Relaxed structures: Cmcm TiSi2(021) on R-3m KDyS2(10-14)

5 cells of TiSi2(021) on 4 of KDyS2(10-14), with [1-12] along [1-210]; the film is strained by +2.6% and +0.5% in the plane and −0.4% along its normal. The learned potential PET-MAD placed the film on the substrate, for up to three pairs of terminations. DFT then relaxed up to 6 Å on each side of the interface, with the rest of the substrate held and the rest of the film rigid, and the same atoms of each slab alone.

The interface (28 Dy, 28 K, 56 S, 80 Si and 40 Ti atoms), relaxed in r2SCAN+rVV10:
232
Lattice="-8.0367 0 0 -4.0184 -17.2559 0 0 0 46.08" pbc="T T F"
K -8.031 -11.287 7.07
K -4.013 -11.287 7.07
S -10.043 -8.803 7.065
S -6.025 -8.803 7.065
K -8.031 -2.659 7.07
K -4.013 -2.659 7.07
S -6.025 -0.175 7.065
S -2.007 -0.175 7.065
Dy -8.037 -15.692 7.449
Dy -4.018 -15.692 7.449
S -10.044 -13.774 7.416
S -6.026 -13.774 7.416
Dy -8.037 -7.064 7.449
Dy -4.018 -7.064 7.449
S -6.026 -5.146 7.416
S -2.008 -5.146 7.416
S -8.036 -15.571 10.094
S -4.018 -15.571 10.094
S -8.036 -6.943 10.094
S -4.018 -6.943 10.094
Dy -10.046 -13.654 10.165
Dy -6.028 -13.654 10.165
K -10.044 -9.403 10.167
K -6.026 -9.403 10.167
Dy -6.028 -5.026 10.165
Dy -2.01 -5.026 10.165
K -6.026 -0.775 10.167
K -2.007 -0.775 10.167
S -8.037 -11.804 10.344
S -4.019 -11.804 10.344
S -8.037 -3.176 10.344
S -4.019 -3.176 10.344
S -10.046 -13.674 12.942
S -6.028 -13.674 12.942
S -6.028 -5.046 12.942
S -2.009 -5.046 12.942
K -8.037 -16.114 13.123
K -4.018 -16.114 13.123
Dy -8.037 -11.8 13.123
Dy -4.018 -11.8 13.123
K -8.037 -7.486 13.123
K -4.018 -7.486 13.123
Dy -8.037 -3.172 13.123
Dy -4.018 -3.172 13.123
S -10.046 -9.927 13.304
S -6.028 -9.927 13.304
S -6.028 -1.299 13.304
S -2.009 -1.299 13.304
S -8.037 -11.802 15.876
S -4.018 -11.802 15.876
S -8.037 -3.174 15.876
S -4.018 -3.174 15.876
K -10.046 -14.243 16.057
K -6.028 -14.243 16.057
Dy -10.046 -9.928 16.057
Dy -6.028 -9.928 16.057
K -6.028 -5.615 16.057
K -2.009 -5.615 16.057
Dy -6.028 -1.301 16.057
Dy -2.009 -1.301 16.057
S -8.037 -16.683 16.238
S -4.018 -16.683 16.238
S -8.037 -8.055 16.238
S -4.018 -8.055 16.238
S -10.046 -9.931 18.81
S -6.028 -9.931 18.81
S -6.028 -1.303 18.81
S -2.009 -1.303 18.81
Dy -8.037 -16.685 18.991
Dy -4.018 -16.685 18.991
K -8.037 -12.371 18.991
K -4.018 -12.371 18.991
Dy -8.037 -8.057 18.991
Dy -4.018 -8.057 18.991
K -8.037 -3.743 18.991
K -4.018 -3.743 18.991
S -10.046 -14.811 19.172
S -6.028 -14.811 19.172
S -6.028 -6.184 19.172
S -2.009 -6.184 19.172
S -8.024 -16.726 21.74
S -3.995 -16.721 21.744
S -4.035 -8.035 21.702
S -8.06 -8.042 21.75
Dy -10.009 -14.817 21.91
Dy -6.002 -14.841 21.936
K -10.005 -10.546 21.885
K -6.023 -10.53 21.944
Dy -6.067 -6.172 21.917
Dy -2.027 -6.161 21.9
K -2.015 -1.852 21.94
K -6.053 -1.844 21.894
S -3.998 -12.975 22.116
S -4.07 -4.255 22.116
S -7.976 -12.98 22.152
S -8.064 -4.272 22.246
S -9.979 -14.897 24.579
K -3.844 -8.75 24.63
S -6.051 -6.207 24.605
S -2.135 -6.219 24.591
S -5.948 -14.905 24.68
Dy -4.098 -4.402 24.827
K -8.135 -17.211 24.91
Dy -3.807 -13.022 24.863
S -9.937 -11.165 24.887
K -0.015 -0.036 24.945
Dy -8.025 -13.024 24.959
S -5.879 -11.253 25.048
K -7.919 -8.631 24.954
Dy -8.156 -4.543 25.021
S -2.149 -2.443 25.085
S -6.242 -2.714 25.989
Si -6.147 -15.388 27.291
Si -5.527 -11.975 27.263
Si -2.8 -1.779 27.286
Si -4.587 -8.664 27.539
Si -3.589 -5.28 27.497
Si -10.63 -16.286 27.736
Si -9.85 -12.909 27.697
Si -8.344 -5.913 27.748
Si -9.135 -9.373 27.818
Si -7.588 -2.44 27.818
Ti -8.108 -16.869 28.449
Ti -4.906 -3.041 28.371
Ti -7.391 -13.395 28.514
Ti -6.633 -9.971 28.546
Ti -5.761 -6.524 28.477
Ti -4.159 -14.121 28.593
Ti -3.407 -10.713 28.679
Ti -1.709 -3.838 28.719
Ti -0.915 -0.316 28.672
Ti -2.564 -7.31 28.764
Si -8.833 -11.303 29.225
Si -7.999 -7.818 29.247
Si -7.136 -4.412 29.216
Si -6.306 -0.919 29.223
Si -9.575 -14.745 29.252
Si -6.336 -15.454 29.665
Si -5.566 -12.024 29.686
Si -3.99 -5.097 29.733
Si -3.126 -1.66 29.659
Si -4.795 -8.574 29.787
Si -4.168 -15.943 30.493
Si -3.396 -12.526 30.494
Si -2.572 -9.1 30.526
Si -1.78 -5.613 30.536
Si -0.972 -2.139 30.517
Si -9.082 -16.656 30.89
Si -8.319 -13.207 30.906
Si -7.542 -9.758 30.924
Si -6.708 -6.311 30.899
Si -5.866 -2.852 30.862
Ti -6.524 -17.243 31.55
Ti -5.732 -13.797 31.56
Ti -4.955 -10.36 31.577
Ti -4.14 -6.886 31.575
Ti -3.309 -3.425 31.554
Ti -10.469 -14.549 31.828
Ti -9.693 -11.106 31.845
Ti -8.874 -7.639 31.845
Ti -8.045 -4.183 31.81
Ti -7.238 -0.741 31.807
Si -7.906 -15.124 32.446
Si -5.499 -4.765 32.443
Si -4.684 -1.321 32.436
Si -7.123 -11.678 32.45
Si -6.318 -8.226 32.461
Si -4.776 -15.832 32.844
Si -3.972 -12.38 32.844
Si -3.168 -8.929 32.844
Si -2.365 -5.478 32.844
Si -1.561 -2.027 32.844
Si -10.608 -16.331 33.679
Si -9.805 -12.88 33.679
Si -9.001 -9.428 33.679
Si -8.197 -5.977 33.679
Si -7.394 -2.526 33.679
Si -7.472 -17.043 34.045
Si -6.668 -13.592 34.045
Si -5.865 -10.141 34.045
Si -5.061 -6.689 34.045
Si -4.257 -3.238 34.045
Ti -4.127 -14.162 34.666
Ti -3.324 -10.71 34.666
Ti -2.52 -7.259 34.666
Ti -1.716 -3.808 34.666
Ti -0.912 -0.357 34.666
Ti -8.839 -14.912 34.924
Ti -8.035 -11.461 34.924
Ti -7.231 -8.01 34.924
Ti -6.428 -4.559 34.924
Ti -5.624 -1.108 34.924
Si -6.291 -15.493 35.591
Si -5.487 -12.042 35.591
Si -4.684 -8.591 35.591
Si -3.88 -5.14 35.591
Si -3.076 -1.688 35.591
Si -11.255 -16.185 35.999
Si -10.451 -12.734 35.999
Si -9.647 -9.283 35.999
Si -8.844 -5.832 35.999
Si -8.04 -2.381 35.999
Si -9.052 -16.68 36.786
Si -8.248 -13.229 36.786
Si -7.444 -9.778 36.786
Si -6.641 -6.327 36.786
Si -5.837 -2.876 36.786
Si -5.028 -13.966 37.218
Si -4.225 -10.514 37.218
Si -3.421 -7.063 37.218
Si -2.617 -3.612 37.218
Si -1.814 -0.161 37.218
Ti -10.486 -14.537 37.829
Ti -9.682 -11.086 37.829
Ti -8.879 -7.635 37.829
Ti -8.075 -4.184 37.829
Ti -7.271 -0.732 37.829
Ti -7.229 -15.279 38.031
Ti -6.425 -11.828 38.031
Ti -5.622 -8.377 38.031
Ti -4.818 -4.926 38.031
Ti -4.014 -1.474 38.031
Si -4.74 -15.851 38.723
Si -3.936 -12.4 38.723
Si -3.133 -8.949 38.723
Si -2.329 -5.498 38.723
Si -1.526 -2.046 38.723
Si -9.236 -16.638 39.087
Si -8.432 -13.187 39.087
Si -7.628 -9.736 39.087
Si -6.824 -6.285 39.087
Si -6.021 -2.833 39.087

The strained slab of Cmcm TiSi2(021) alone (80 Si and 40 Ti atoms), relaxed in r2SCAN+rVV10:
120
Lattice="-8.0367 0 0 -4.0184 -17.2559 0 0 0 25.6" pbc="T T F"
Si -6.153 -15.51 6.956
Si -5.35 -12.059 6.956
Si -4.546 -8.608 6.956
Si -3.742 -5.157 6.956
Si -2.939 -1.706 6.956
Si -10.692 -16.28 7.256
Si -9.889 -12.829 7.256
Si -9.085 -9.377 7.256
Si -8.281 -5.926 7.256
Si -7.477 -2.475 7.256
Ti -8.188 -16.851 8.006
Ti -7.384 -13.4 8.006
Ti -6.581 -9.949 8.006
Ti -5.777 -6.498 8.006
Ti -4.973 -3.047 8.006
Ti -4.166 -14.161 8.23
Ti -3.363 -10.709 8.23
Ti -2.559 -7.258 8.23
Ti -1.755 -3.807 8.23
Ti -0.952 -0.356 8.23
Si -9.604 -14.726 8.767
Si -8.8 -11.275 8.767
Si -7.997 -7.824 8.767
Si -7.193 -4.372 8.767
Si -6.389 -0.921 8.766
Si -6.346 -15.467 9.243
Si -5.543 -12.016 9.243
Si -4.739 -8.565 9.243
Si -3.935 -5.114 9.243
Si -3.131 -1.663 9.243
Si -4.159 -15.966 10.045
Si -3.355 -12.515 10.045
Si -2.551 -9.064 10.045
Si -1.748 -5.613 10.045
Si -0.944 -2.162 10.045
Si -9.14 -16.647 10.431
Si -8.336 -13.196 10.431
Si -7.532 -9.745 10.431
Si -6.729 -6.293 10.431
Si -5.925 -2.842 10.431
Ti -6.571 -17.232 11.101
Ti -5.767 -13.78 11.101
Ti -4.963 -10.329 11.101
Ti -4.159 -6.878 11.101
Ti -3.356 -3.427 11.101
Ti -10.493 -14.536 11.384
Ti -9.689 -11.085 11.384
Ti -8.886 -7.633 11.384
Ti -8.082 -4.182 11.384
Ti -7.278 -0.731 11.384
Si -7.938 -15.113 11.987
Si -7.134 -11.662 11.987
Si -6.331 -8.21 11.987
Si -5.527 -4.759 11.987
Si -4.723 -1.308 11.987
Si -4.798 -15.82 12.384
Si -3.995 -12.369 12.384
Si -3.191 -8.918 12.384
Si -2.387 -5.467 12.384
Si -1.584 -2.016 12.384
Si -10.631 -16.32 13.219
Si -9.828 -12.868 13.219
Si -9.024 -9.417 13.219
Si -8.22 -5.966 13.219
Si -7.417 -2.515 13.219
Si -7.495 -17.032 13.585
Si -6.691 -13.581 13.585
Si -5.887 -10.13 13.585
Si -5.084 -6.678 13.585
Si -4.28 -3.227 13.585
Ti -4.15 -14.15 14.206
Ti -3.346 -10.699 14.206
Ti -2.543 -7.248 14.206
Ti -1.739 -3.797 14.206
Ti -0.935 -0.346 14.206
Ti -8.862 -14.901 14.464
Ti -8.058 -11.45 14.464
Ti -7.254 -7.999 14.464
Ti -6.45 -4.548 14.464
Ti -5.647 -1.097 14.464
Si -6.314 -15.482 15.131
Si -5.51 -12.031 15.131
Si -4.706 -8.58 15.131
Si -3.903 -5.128 15.131
Si -3.099 -1.677 15.131
Si -11.277 -16.174 15.539
Si -10.474 -12.723 15.539
Si -9.67 -9.272 15.539
Si -8.866 -5.821 15.539
Si -8.063 -2.37 15.539
Si -9.075 -16.669 16.326
Si -8.271 -13.218 16.326
Si -7.467 -9.767 16.326
Si -6.663 -6.316 16.326
Si -5.86 -2.865 16.326
Si -5.051 -13.954 16.758
Si -4.247 -10.503 16.758
Si -3.444 -7.052 16.758
Si -2.64 -3.601 16.758
Si -1.836 -0.15 16.758
Ti -10.509 -14.526 17.369
Ti -9.705 -11.075 17.369
Ti -8.902 -7.623 17.369
Ti -8.098 -4.172 17.369
Ti -7.294 -0.721 17.369
Ti -7.252 -15.268 17.571
Ti -6.448 -11.817 17.571
Ti -5.644 -8.366 17.571
Ti -4.841 -4.915 17.571
Ti -4.037 -1.463 17.571
Si -4.763 -15.84 18.263
Si -3.959 -12.389 18.263
Si -3.155 -8.938 18.263
Si -2.352 -5.487 18.263
Si -1.548 -2.035 18.263
Si -9.258 -16.627 18.627
Si -8.454 -13.176 18.627
Si -7.651 -9.725 18.627
Si -6.847 -6.274 18.627
Si -6.044 -2.822 18.627
